Relaxed structures from a DFT study of S substituting for Si at the Σ9 (221)[1-10] symmetric tilt grain boundary in fluorite CoSi2

They can include metastable forms and reference structures, such as a clean host or a free molecule. Learned potentials proposed many of the starting structures, and made any amorphous part.

A slab (Co84SSi167), relaxed in r2SCAN with the first 42 atoms held:
252
Lattice="11.276 0 0 0 11.276 0 0 0 37.57" pbc="T T F"
Si 0.838 6.887 16.794
Si 4.597 6.887 16.794
Si 8.356 6.887 16.794
Si 2.748 1.218 16.913
Si 6.507 1.218 16.913
Si 10.266 1.218 16.913
Co 0.875 2.453 17.428
Co 4.633 2.453 17.428
Co 8.392 2.453 17.428
Si 2.754 3.601 17.701
Si 6.513 3.601 17.701
Si 10.271 3.601 17.701
Si 0.875 9.292 17.97
Si 4.634 9.292 17.97
Si 8.392 9.292 17.97
Co 2.731 10.625 18.199
Co 6.49 10.625 18.199
Co 10.249 10.625 18.199
Si 0.838 0.519 18.541
Si 4.596 0.519 18.541
Si 8.355 0.519 18.541
Si 1.045 6.157 19.025
Si 4.804 6.157 19.025
Si 8.562 6.157 19.025
Co 2.91 4.987 19.367
Co 6.669 4.987 19.367
Co 10.427 4.987 19.367
Si 1.008 3.654 19.596
Si 4.766 3.654 19.596
Si 8.525 3.654 19.596
Si 2.888 9.239 19.865
Si 6.646 9.239 19.865
Si 10.405 9.239 19.865
Co 1.008 8.091 20.138
Co 4.767 8.091 20.138
Co 8.525 8.091 20.138
Si 2.893 6.856 20.653
Si 6.652 6.856 20.653
Si 10.41 6.856 20.653
Si 1.044 1.249 20.772
Si 4.803 1.249 20.772
Si 8.562 1.249 20.772
Si 2.747 5.024 6.491
Si 6.506 5.024 6.491
Si 10.265 5.024 6.491
Co 0.867 6.328 6.803
Co 4.626 6.328 6.803
Co 8.385 6.328 6.803
Si 2.747 7.515 7.316
Si 6.506 7.515 7.316
Si 10.264 7.515 7.316
Si 0.867 1.931 7.373
Si 4.626 1.931 7.374
Si 8.384 1.931 7.374
Co 2.746 3.149 7.701
Co 6.504 3.149 7.701
Co 10.263 3.149 7.701
Si 0.867 4.425 8.098
Si 4.625 4.425 8.098
Si 8.384 4.425 8.098
Si 2.746 10.045 8.155
Si 6.505 10.045 8.155
Si 10.263 10.045 8.155
Co 0.866 11.248 8.526
Co 4.625 11.248 8.526
Co 8.383 11.248 8.527
Si 2.745 1.25 8.993
Si 10.263 1.25 8.993
Si 6.504 1.25 8.993
Si 0.868 6.908 9.007
Si 4.627 6.908 9.007
Si 8.386 6.908 9.007
Co 2.748 8.147 9.487
Co 6.506 8.147 9.487
Co 10.265 8.147 9.487
Si 2.745 3.777 9.894
Si 6.504 3.777 9.894
Si 10.263 3.777 9.894
Si 0.867 9.398 9.897
Si 4.625 9.398 9.897
Si 8.384 9.398 9.897
Co 0.865 5.031 10.329
Co 4.624 5.031 10.329
Co 8.383 5.031 10.329
Si 0.864 0.619 10.74
Si 4.622 0.619 10.74
Si 8.381 0.62 10.74
Si 2.743 6.264 10.802
Si 6.502 6.264 10.802
Si 10.261 6.264 10.802
Co 2.742 1.88 11.198
Co 6.5 1.88 11.198
Co 10.259 1.88 11.198
Si 0.861 3.137 11.652
Si 4.62 3.137 11.652
Si 8.379 3.137 11.652
Si 2.74 8.769 11.697
Si 6.499 8.77 11.697
Si 10.258 8.77 11.697
Co 0.862 10.028 12.105
Co 4.62 10.028 12.105
Co 8.379 10.028 12.105
Si 2.741 0.001 12.517
Si 6.499 0.001 12.517
Si 10.258 0.001 12.517
Si 0.86 5.641 12.553
Si 4.619 5.641 12.553
Si 8.377 5.641 12.553
Co 2.738 6.886 13.026
Co 6.497 6.886 13.025
Co 10.256 6.886 13.025
Si 2.738 2.519 13.41
Si 6.496 2.519 13.41
Si 10.255 2.519 13.41
Si 0.857 8.155 13.439
Si 4.616 8.155 13.439
Si 8.374 8.155 13.439
Co 0.857 3.772 13.886
Co 4.615 3.772 13.886
Co 8.374 3.772 13.886
Si 0.859 10.637 14.316
Si 4.617 10.637 14.316
Si 8.376 10.637 14.316
Si 2.734 5.017 14.365
Si 6.493 5.017 14.365
Si 10.251 5.017 14.365
Co 2.738 0.627 14.717
Co 6.496 0.627 14.717
Co 10.255 0.627 14.717
Si 0.858 1.861 15.167
Si 4.617 1.861 15.167
Si 8.375 1.861 15.167
Si 2.726 7.503 15.214
Si 6.485 7.503 15.214
Si 10.244 7.503 15.214
Co 0.852 8.762 15.686
Co 4.61 8.762 15.686
Co 8.369 8.763 15.686
Si 2.732 10.016 16.049
Si 6.491 10.016 16.049
Si 10.25 10.016 16.049
Si 0.854 4.34 16.06
Si 4.613 4.34 16.06
Si 8.372 4.34 16.06
Co 2.722 5.629 16.669
Co 6.481 5.629 16.668
Co 10.239 5.629 16.667
Co 2.922 11.268 20.887
Co 6.679 11.267 20.901
Co 10.439 11.267 20.901
Si 2.91 4.378 21.518
Si 6.672 4.379 21.518
Si 10.424 4.379 21.518
Si 1.032 9.977 21.506
Si 4.79 9.977 21.507
Si 8.549 9.978 21.507
Co 1.03 3.127 21.877
Co 4.795 3.127 21.877
Co 8.55 3.123 21.885
Si 2.918 1.868 22.338
Si 6.677 1.864 22.357
Si 10.435 1.864 22.357
Si 1.026 7.498 22.399
Si 4.787 7.498 22.399
Si 8.544 7.499 22.4
Co 2.907 6.265 22.848
Co 6.668 6.264 22.851
Co 10.422 6.264 22.851
Si 1.029 5.001 23.248
Si 4.789 5.001 23.248
Si 2.914 10.652 23.193
Si 6.673 10.654 23.204
Si 10.431 10.654 23.204
Si 8.547 4.996 23.261
Co 1.036 9.408 23.681
Co 4.794 9.407 23.681
Co 8.553 9.409 23.68
Si 1.035 2.518 24.124
Si 4.799 2.518 24.124
Si 8.555 2.514 24.134
Si 2.915 8.151 24.165
Si 6.674 8.155 24.161
Si 10.431 8.155 24.16
Co 6.673 1.246 24.549
Co 10.437 1.246 24.549
Co 2.917 1.251 24.514
Si 1.045 0.001 25.015
Si 4.791 0.001 25.014
Si 8.555 0.001 25.016
Si 2.917 5.646 25.052
Si 6.683 5.643 25.055
Si 10.428 5.643 25.055
Co 1.032 4.395 25.457
Co 4.804 4.395 25.457
Co 8.557 4.382 25.476
Si 2.919 3.136 25.841
Si 6.676 3.127 25.885
Si 10.438 3.126 25.886
Si 1.04 8.772 25.911
Si 4.799 8.772 25.911
Si 8.557 8.774 25.908
Co 2.92 7.522 26.383
Co 6.682 7.522 26.379
Co 10.434 7.523 26.378
Si 2.922 0.626 26.725
Si 6.674 0.622 26.772
Si 10.446 0.622 26.772
Si 1.042 6.262 26.825
Si 4.8 6.262 26.826
Si 8.559 6.253 26.832
Co 1.057 10.66 27.241
Co 4.79 10.66 27.241
Co 8.561 10.661 27.24
Si 8.562 3.749 27.689
Si 1.048 3.768 27.665
Si 4.798 3.768 27.665
Si 2.924 9.395 27.7
Si 6.685 9.412 27.681
Si 10.439 9.412 27.68
Co 2.924 2.509 28.022
Co 6.67 2.5 28.104
Co 10.456 2.499 28.106
Si 8.563 1.271 28.547
Si 1.075 1.265 28.561
Si 4.777 1.266 28.561
Si 2.924 6.922 28.602
Si 6.685 6.892 28.585
Si 10.438 6.893 28.584
Co 1.053 5.616 29.035
Co 4.795 5.615 29.037
Co 8.562 5.613 29.05
Si 2.924 4.391 29.424
Si 6.675 4.406 29.41
Si 10.45 4.407 29.408
Si 1.021 10.04 29.416
Si 4.827 10.041 29.416
Si 8.562 10.066 29.472
Co 2.925 8.831 29.943
Co 6.677 8.801 29.895
Co 10.448 8.801 29.894
Si 2.926 2.05 30.228
Si 1.035 7.553 30.181
Si 4.816 7.551 30.183
Si 8.563 7.563 30.217
Si 6.603 1.808 30.273
Si 10.524 1.806 30.272
Co 1.18 0.606 30.745
Co 4.671 0.607 30.745
Co 8.563 0.704 30.73
Si 6.684 10.717 31.069
Si 10.444 10.716 31.069
S 2.926 10.563 31.265

A slab (Co84SSi167), relaxed in r2SCAN with the first 42 atoms held:
252
Lattice="11.276 0 0 0 11.276 0 0 0 37.57" pbc="T T F"
Si 0.838 6.887 16.794
Si 4.597 6.887 16.794
Si 8.356 6.887 16.794
Si 2.748 1.218 16.913
Si 6.507 1.218 16.913
Si 10.266 1.218 16.913
Co 0.875 2.453 17.428
Co 4.633 2.453 17.428
Co 8.392 2.453 17.428
Si 2.754 3.601 17.701
Si 6.513 3.601 17.701
Si 10.271 3.601 17.701
Si 0.875 9.292 17.97
Si 4.634 9.292 17.97
Si 8.392 9.292 17.97
Co 2.731 10.625 18.199
Co 6.49 10.625 18.199
Co 10.249 10.625 18.199
Si 0.838 0.519 18.541
Si 4.596 0.519 18.541
Si 8.355 0.519 18.541
Si 1.045 6.157 19.025
Si 4.804 6.157 19.025
Si 8.562 6.157 19.025
Co 2.91 4.987 19.367
Co 6.669 4.987 19.367
Co 10.427 4.987 19.367
Si 1.008 3.654 19.596
Si 4.766 3.654 19.596
Si 8.525 3.654 19.596
Si 2.888 9.239 19.865
Si 6.646 9.239 19.865
Si 10.405 9.239 19.865
Co 1.008 8.091 20.138
Co 4.767 8.091 20.138
Co 8.525 8.091 20.138
Si 2.893 6.856 20.653
Si 6.652 6.856 20.653
Si 10.41 6.856 20.653
Si 1.044 1.249 20.772
Si 4.803 1.249 20.772
Si 8.562 1.249 20.772
Si 2.748 5.024 6.491
Si 6.506 5.024 6.49
Si 10.265 5.024 6.49
Co 0.867 6.328 6.803
Co 4.626 6.328 6.803
Co 8.385 6.328 6.803
Si 2.747 7.515 7.315
Si 6.506 7.515 7.315
Si 10.265 7.515 7.315
Si 0.867 1.932 7.374
Si 4.626 1.932 7.374
Si 8.384 1.932 7.374
Co 2.746 3.15 7.702
Co 6.505 3.15 7.701
Co 10.263 3.15 7.701
Si 0.866 4.426 8.098
Si 4.625 4.426 8.098
Si 8.384 4.426 8.098
Si 2.746 10.045 8.155
Si 6.505 10.045 8.155
Si 10.263 10.045 8.155
Co 0.866 11.248 8.526
Co 4.625 11.248 8.526
Co 8.383 11.248 8.526
Si 2.746 1.25 8.993
Si 6.504 1.25 8.992
Si 10.263 1.25 8.992
Si 0.868 6.909 9.006
Si 4.627 6.909 9.006
Si 8.386 6.909 9.006
Co 2.748 8.148 9.486
Co 6.506 8.148 9.487
Co 10.265 8.148 9.487
Si 2.745 3.778 9.894
Si 6.504 3.778 9.894
Si 10.263 3.778 9.894
Si 0.867 9.399 9.897
Si 4.625 9.399 9.897
Si 8.384 9.399 9.897
Co 0.865 5.032 10.329
Co 4.624 5.032 10.329
Co 8.383 5.032 10.329
Si 0.863 0.62 10.74
Si 4.622 0.62 10.74
Si 8.381 0.62 10.74
Si 2.743 6.264 10.802
Si 6.502 6.264 10.802
Si 10.261 6.264 10.802
Co 2.742 1.88 11.198
Co 6.5 1.88 11.197
Co 10.259 1.88 11.197
Si 0.861 3.137 11.651
Si 4.62 3.137 11.651
Si 8.379 3.137 11.651
Si 2.74 8.77 11.697
Si 6.499 8.77 11.697
Si 10.258 8.77 11.697
Co 0.862 10.029 12.105
Co 4.62 10.029 12.105
Co 8.379 10.028 12.105
Si 2.741 0.001 12.517
Si 6.499 0.001 12.517
Si 10.258 0.001 12.517
Si 0.86 5.641 12.553
Si 4.619 5.642 12.553
Si 8.377 5.642 12.553
Co 2.738 6.887 13.025
Co 6.497 6.887 13.025
Co 10.256 6.887 13.025
Si 2.738 2.519 13.41
Si 6.497 2.519 13.409
Si 10.255 2.519 13.409
Si 0.857 8.155 13.439
Si 4.616 8.155 13.439
Si 8.374 8.155 13.439
Co 0.856 3.771 13.884
Co 4.615 3.771 13.884
Co 8.374 3.771 13.884
Si 0.859 10.638 14.316
Si 4.618 10.638 14.316
Si 8.376 10.638 14.316
Si 2.734 5.017 14.363
Si 6.493 5.017 14.364
Si 10.251 5.017 14.364
Co 2.738 0.627 14.717
Co 6.497 0.627 14.717
Co 10.255 0.627 14.717
Si 0.858 1.861 15.167
Si 4.617 1.861 15.167
Si 8.375 1.861 15.167
Si 2.727 7.504 15.214
Si 6.485 7.503 15.214
Si 10.244 7.503 15.214
Co 0.852 8.763 15.686
Co 4.61 8.763 15.686
Co 8.369 8.763 15.686
Si 2.732 10.016 16.049
Si 6.491 10.016 16.049
Si 10.25 10.016 16.049
Si 0.855 4.339 16.059
Si 4.613 4.339 16.059
Si 8.372 4.339 16.059
Co 2.723 5.628 16.662
Co 6.481 5.628 16.665
Co 10.239 5.628 16.664
Co 2.921 11.268 20.906
Co 6.682 11.268 20.891
Co 10.437 11.268 20.892
Si 2.909 4.375 21.52
Si 6.666 4.379 21.518
Si 10.429 4.379 21.518
Si 1.031 9.977 21.5
Si 4.79 9.977 21.5
Si 8.548 9.974 21.503
Co 1.033 3.126 21.881
Co 4.791 3.127 21.881
Co 8.55 3.129 21.875
Si 6.676 1.869 22.34
Si 10.436 1.869 22.339
Si 2.918 1.868 22.366
Si 1.028 7.49 22.395
Si 4.785 7.49 22.394
Si 8.544 7.49 22.4
Co 2.907 6.256 22.848
Co 6.661 6.258 22.854
Co 10.429 6.258 22.855
Si 2.914 10.662 23.208
Si 6.674 10.651 23.191
Si 10.43 10.651 23.191
Si 1.033 4.989 23.28
Si 4.785 4.989 23.28
Si 8.546 5.001 23.253
Co 1.034 9.405 23.669
Co 4.795 9.404 23.668
Co 8.553 9.402 23.678
Si 1.043 2.523 24.13
Si 4.79 2.524 24.13
Si 8.555 2.528 24.117
Si 2.914 8.153 24.142
Si 6.673 8.149 24.159
Si 10.431 8.149 24.16
Co 6.677 1.254 24.519
Co 10.433 1.254 24.519
Co 2.917 1.264 24.568
Si 1.033 0.006 24.975
Si 4.801 0.005 24.976
Si 8.555 0.004 24.988
Si 2.915 5.624 25.046
Si 6.656 5.638 25.059
Si 10.452 5.637 25.06
Co 1.063 4.365 25.509
Co 4.77 4.367 25.509
Co 8.555 4.402 25.466
Si 6.681 3.141 25.842
Si 10.43 3.14 25.842
Si 1.041 8.753 25.891
Si 4.795 8.753 25.891
Si 8.557 8.771 25.91
Si 2.919 3.092 26.005
Co 2.919 7.496 26.347
Co 6.679 7.52 26.381
Co 10.437 7.518 26.381
Si 6.697 0.624 26.732
Si 10.422 0.624 26.731
Si 2.921 0.63 26.768
Si 1.036 6.259 26.835
Si 4.805 6.261 26.834
Si 8.558 6.269 26.839
Co 1.038 10.648 27.179
Co 4.808 10.648 27.18
Co 8.56 10.668 27.223
Si 2.923 9.399 27.63
Si 1.062 3.776 27.725
Si 4.781 3.776 27.725
Si 8.56 3.822 27.7
Si 6.688 9.42 27.669
Si 10.435 9.42 27.668
Co 6.693 2.528 28.026
Co 10.429 2.528 28.025
Co 2.922 2.409 28.315
Si 0.97 1.258 28.386
Si 4.877 1.259 28.388
Si 8.562 1.301 28.506
Si 2.922 6.921 28.568
Si 6.687 6.957 28.615
Si 10.434 6.957 28.614
Co 1.034 5.647 29.053
Co 4.812 5.648 29.051
Co 8.561 5.681 29.071
Si 6.692 4.403 29.437
Si 10.43 4.402 29.437
Si 1.083 10.136 29.417
Si 4.764 10.137 29.418
Si 2.924 4.469 29.466
Si 8.562 10.131 29.456
Co 2.924 8.819 29.85
Co 6.654 8.924 29.9
Co 10.469 8.923 29.898
Si 1.049 7.61 30.178
Si 4.8 7.61 30.178
Si 8.562 7.649 30.212
Si 6.641 1.98 30.259
Si 10.482 1.978 30.257
Co 1.359 0.957 30.543
Co 4.488 0.957 30.545
Co 8.562 0.765 30.687
S 2.924 2.572 30.71
Si 6.517 10.924 31.009
Si 10.607 10.923 31.009
Si 2.924 10.611 31.06

A slab (Co84SSi167), relaxed in r2SCAN with the first 42 atoms held:
252
Lattice="11.276 0 0 0 11.276 0 0 0 37.57" pbc="T T F"
Si 0.838 6.887 16.794
Si 4.597 6.887 16.794
Si 8.356 6.887 16.794
Si 2.748 1.218 16.913
Si 6.507 1.218 16.913
Si 10.266 1.218 16.913
Co 0.875 2.453 17.428
Co 4.633 2.453 17.428
Co 8.392 2.453 17.428
Si 2.754 3.601 17.701
Si 6.513 3.601 17.701
Si 10.271 3.601 17.701
Si 0.875 9.292 17.97
Si 4.634 9.292 17.97
Si 8.392 9.292 17.97
Co 2.731 10.625 18.199
Co 6.49 10.625 18.199
Co 10.249 10.625 18.199
Si 0.838 0.519 18.541
Si 4.596 0.519 18.541
Si 8.355 0.519 18.541
Si 1.045 6.157 19.025
Si 4.804 6.157 19.025
Si 8.562 6.157 19.025
Co 2.91 4.987 19.367
Co 6.669 4.987 19.367
Co 10.427 4.987 19.367
Si 1.008 3.654 19.596
Si 4.766 3.654 19.596
Si 8.525 3.654 19.596
Si 2.888 9.239 19.865
Si 6.646 9.239 19.865
Si 10.405 9.239 19.865
Co 1.008 8.091 20.138
Co 4.767 8.091 20.138
Co 8.525 8.091 20.138
Si 2.893 6.856 20.653
Si 6.652 6.856 20.653
Si 10.41 6.856 20.653
Si 1.044 1.249 20.772
Si 4.803 1.249 20.772
Si 8.562 1.249 20.772
Si 2.748 5.021 6.489
Si 6.506 5.021 6.489
Si 10.265 5.021 6.489
Co 0.867 6.325 6.801
Co 4.626 6.325 6.801
Co 8.385 6.325 6.801
Si 2.747 7.512 7.315
Si 6.506 7.512 7.315
Si 10.265 7.512 7.315
Si 0.867 1.929 7.371
Si 4.626 1.929 7.372
Si 8.384 1.929 7.372
Co 2.746 3.147 7.699
Co 6.505 3.147 7.699
Co 10.263 3.147 7.699
Si 0.867 4.423 8.097
Si 4.625 4.423 8.097
Si 8.384 4.423 8.097
Si 2.746 10.043 8.155
Si 6.505 10.043 8.155
Si 10.263 10.043 8.155
Co 0.866 11.246 8.525
Co 4.625 11.246 8.525
Co 8.383 11.246 8.525
Si 2.745 1.249 8.992
Si 6.504 1.249 8.992
Si 10.263 1.249 8.992
Si 0.868 6.906 9.005
Si 4.627 6.906 9.005
Si 8.386 6.906 9.005
Co 2.748 8.146 9.486
Co 6.506 8.146 9.486
Co 10.265 8.146 9.486
Si 2.745 3.776 9.892
Si 6.504 3.776 9.893
Si 10.263 3.776 9.892
Si 0.867 9.396 9.896
Si 4.625 9.396 9.896
Si 8.384 9.396 9.896
Co 0.865 5.029 10.328
Co 4.624 5.029 10.328
Co 8.383 5.029 10.328
Si 0.863 0.618 10.739
Si 4.622 0.618 10.74
Si 8.381 0.618 10.74
Si 2.743 6.262 10.801
Si 6.502 6.262 10.802
Si 10.261 6.262 10.801
Co 2.742 1.879 11.197
Co 6.5 1.879 11.197
Co 10.259 1.879 11.197
Si 0.861 3.136 11.651
Si 4.62 3.136 11.651
Si 8.379 3.136 11.651
Si 2.74 8.768 11.696
Si 6.499 8.768 11.697
Si 10.258 8.768 11.696
Co 0.862 10.027 12.104
Co 4.62 10.027 12.104
Co 8.379 10.027 12.104
Si 2.741 0 12.517
Si 6.499 0 12.517
Si 10.258 0 12.517
Si 0.86 5.64 12.552
Si 4.619 5.64 12.552
Si 8.377 5.64 12.552
Co 2.739 6.885 13.025
Co 6.497 6.885 13.025
Co 10.256 6.885 13.025
Si 2.738 2.518 13.409
Si 6.497 2.518 13.409
Si 10.255 2.518 13.409
Si 0.857 8.154 13.438
Si 4.616 8.154 13.439
Si 8.375 8.154 13.439
Co 0.857 3.771 13.885
Co 4.615 3.771 13.885
Co 8.374 3.771 13.885
Si 0.859 10.637 14.315
Si 4.617 10.637 14.315
Si 8.376 10.637 14.315
Si 2.734 5.016 14.364
Si 6.493 5.016 14.365
Si 10.251 5.016 14.364
Co 2.738 0.626 14.716
Co 6.497 0.626 14.717
Co 10.255 0.627 14.716
Si 0.858 1.86 15.167
Si 4.617 1.86 15.167
Si 8.375 1.86 15.167
Si 2.726 7.503 15.213
Si 6.485 7.503 15.214
Si 10.244 7.503 15.213
Co 0.852 8.762 15.685
Co 4.61 8.762 15.686
Co 8.369 8.762 15.686
Si 2.732 10.016 16.049
Si 6.491 10.015 16.049
Si 10.25 10.016 16.049
Si 0.854 4.34 16.059
Si 4.613 4.339 16.059
Si 8.372 4.339 16.059
Co 2.722 5.629 16.666
Co 6.481 5.629 16.667
Co 10.239 5.629 16.667
Co 2.923 11.272 20.89
Co 6.68 11.267 20.898
Co 10.438 11.271 20.89
Si 2.91 4.376 21.518
Si 6.669 4.375 21.516
Si 10.428 4.376 21.518
Si 1.032 9.981 21.502
Si 4.789 9.978 21.506
Si 8.55 9.978 21.506
Co 1.033 3.124 21.885
Co 4.792 3.122 21.882
Co 8.55 3.122 21.882
Si 2.918 1.863 22.356
Si 6.677 1.862 22.355
Si 10.436 1.863 22.356
Si 1.028 7.5 22.398
Si 4.785 7.497 22.399
Si 8.546 7.497 22.399
Co 6.667 6.262 22.845
Co 2.907 6.263 22.85
Co 10.426 6.263 22.85
Si 6.673 10.649 23.201
Si 2.913 10.655 23.197
Si 10.433 10.655 23.198
Si 1.03 4.997 23.262
Si 4.788 4.997 23.252
Si 8.548 4.996 23.252
Co 1.036 9.413 23.668
Co 4.792 9.406 23.679
Co 8.556 9.406 23.68
Si 1.039 2.519 24.136
Si 4.797 2.51 24.13
Si 8.556 2.511 24.13
Si 2.911 8.154 24.162
Si 6.674 8.152 24.155
Si 10.438 8.155 24.162
Co 2.916 1.245 24.547
Co 6.677 1.238 24.542
Co 10.437 1.246 24.547
Si 2.917 5.637 25.048
Si 6.676 5.631 25.038
Si 10.437 5.638 25.049
Si 1.039 11.269 25.026
Si 4.796 11.27 25.023
Si 8.558 11.27 25.023
Co 1.04 4.391 25.481
Co 4.797 4.385 25.464
Co 8.559 4.385 25.465
Si 2.919 3.126 25.88
Si 6.679 3.121 25.862
Si 10.439 3.126 25.881
Si 1.04 8.783 25.889
Si 4.799 8.767 25.909
Si 8.557 8.767 25.909
Co 2.917 7.516 26.375
Co 6.679 7.507 26.366
Co 10.442 7.517 26.375
Si 2.921 0.623 26.768
Si 6.68 0.601 26.765
Si 10.44 0.623 26.769
Si 4.807 6.248 26.819
Si 8.553 6.249 26.819
Si 1.042 6.258 26.838
Co 4.792 10.647 27.246
Co 8.572 10.647 27.247
Co 1.044 10.657 27.25
Si 4.804 3.747 27.67
Si 8.559 3.748 27.67
Si 1.044 3.796 27.699
Si 2.919 9.4 27.697
Si 6.683 9.401 27.674
Si 10.446 9.4 27.697
Co 2.917 2.511 28.1
Co 6.684 2.496 28.067
Co 10.449 2.512 28.101
Si 2.972 6.868 28.528
Si 10.391 6.868 28.527
Si 1.046 1.274 28.564
Si 4.805 1.254 28.553
Si 8.563 1.254 28.554
Si 6.682 6.875 28.572
Co 4.804 5.6 29.046
Co 8.56 5.601 29.046
Co 1.044 5.689 29.089
Si 2.92 4.404 29.381
Si 6.683 4.382 29.418
Si 10.446 4.406 29.381
Si 4.772 10.015 29.465
Si 8.594 10.015 29.466
Si 1.045 10.121 29.453
Co 2.839 8.721 29.9
Co 10.529 8.72 29.899
Co 6.684 8.77 29.867
Si 6.684 1.863 30.24
Si 4.809 7.564 30.194
Si 8.56 7.564 30.194
Si 2.929 1.848 30.26
Si 10.438 1.847 30.26
S 1.047 7.515 30.345
Co 4.807 0.654 30.75
Co 1.045 0.676 30.781
Co 8.56 0.654 30.751
Si 6.684 10.642 31.051
Si 2.932 10.655 31.07
Si 10.437 10.654 31.071
